Relaxed structures: Sr(111) on KCl(001) (rock salt structure)

The metal film is strained to fit the substrate, and the learned potential PET-MAD placed it. DFT then relaxed the substrate's upper half and the film's two nearest planes, with the rest of the film rigid.

The strained film alone (24 Sr atoms), relaxed in r2SCAN+rVV10:
24
Lattice="4.4089 0 0 0 22.0446 0 0 0 31.4186" pbc="T T F"
Sr 2.167 0.676 15.543
Sr 4.37 4.351 15.475
Sr 2.165 8.034 15.526
Sr 4.37 11.714 15.513
Sr 4.371 19.049 15.53
Sr 2.166 15.383 15.575
Sr 4.372 1.803 18.923
Sr 2.165 5.463 18.907
Sr 4.368 9.148 18.919
Sr 2.164 12.81 18.923
Sr 4.369 16.496 18.939
Sr 2.165 20.163 18.922
Sr 2.163 2.876 22.411
Sr 4.368 6.55 22.411
Sr 2.163 10.224 22.411
Sr 4.368 13.898 22.411
Sr 2.163 17.572 22.411
Sr 4.368 21.247 22.411
Sr 2.163 0.427 25.913
Sr 4.368 4.101 25.913
Sr 2.163 7.775 25.913
Sr 4.368 11.449 25.913
Sr 2.163 15.123 25.913
Sr 4.368 18.797 25.913

The substrate's slab alone (15 Cl and 15 K atoms), relaxed in r2SCAN+rVV10:
30
Lattice="4.4089 0 0 0 22.0446 0 0 0 31.4186" pbc="T T F"
Cl 0 0 5.5
K 2.206 2.204 5.518
Cl 0 4.409 5.5
K 2.206 6.613 5.518
Cl 0 8.818 5.5
K 2.206 11.022 5.518
Cl 0 13.227 5.5
K 2.206 15.431 5.518
Cl 0 17.636 5.5
K 2.206 19.84 5.518
K 0 0 8.635
Cl 2.205 2.204 8.635
K 0 4.409 8.635
Cl 2.205 6.613 8.635
K 0 8.818 8.635
Cl 2.205 11.022 8.635
K 0 13.227 8.635
Cl 2.205 15.431 8.635
K 0 17.636 8.635
Cl 2.205 19.84 8.635
K 2.204 2.204 11.749
K 2.204 6.613 11.749
K 2.204 11.022 11.749
K 2.204 15.431 11.749
K 2.204 19.84 11.749
Cl 0 0 11.773
Cl 0 4.409 11.773
Cl 0 8.818 11.773
Cl 0 13.227 11.773
Cl 0 17.636 11.773

The strained film alone (24 Sr atoms), relaxed in r2SCAN+rVV10:
24
Lattice="4.4089 0 0 0 22.0446 0 0 0 31.4186" pbc="T T F"
Sr 2.198 0.877 14.143
Sr 4.402 4.551 14.143
Sr 2.198 8.226 14.143
Sr 4.402 11.9 14.143
Sr 2.198 15.574 14.143
Sr 4.402 19.248 14.143
Sr 4.401 2.056 17.594
Sr 2.197 5.73 17.594
Sr 4.401 9.404 17.594
Sr 2.197 13.078 17.594
Sr 4.401 16.752 17.594
Sr 2.197 20.426 17.594
Sr 2.192 3.252 21.077
Sr 4.397 6.926 21.077
Sr 2.192 10.6 21.077
Sr 4.397 14.274 21.077
Sr 2.192 17.948 21.077
Sr 4.397 21.622 21.077
Sr 2.192 0.802 24.579
Sr 4.397 4.476 24.579
Sr 2.192 8.15 24.579
Sr 4.397 11.825 24.579
Sr 2.192 15.499 24.579
Sr 4.397 19.173 24.579
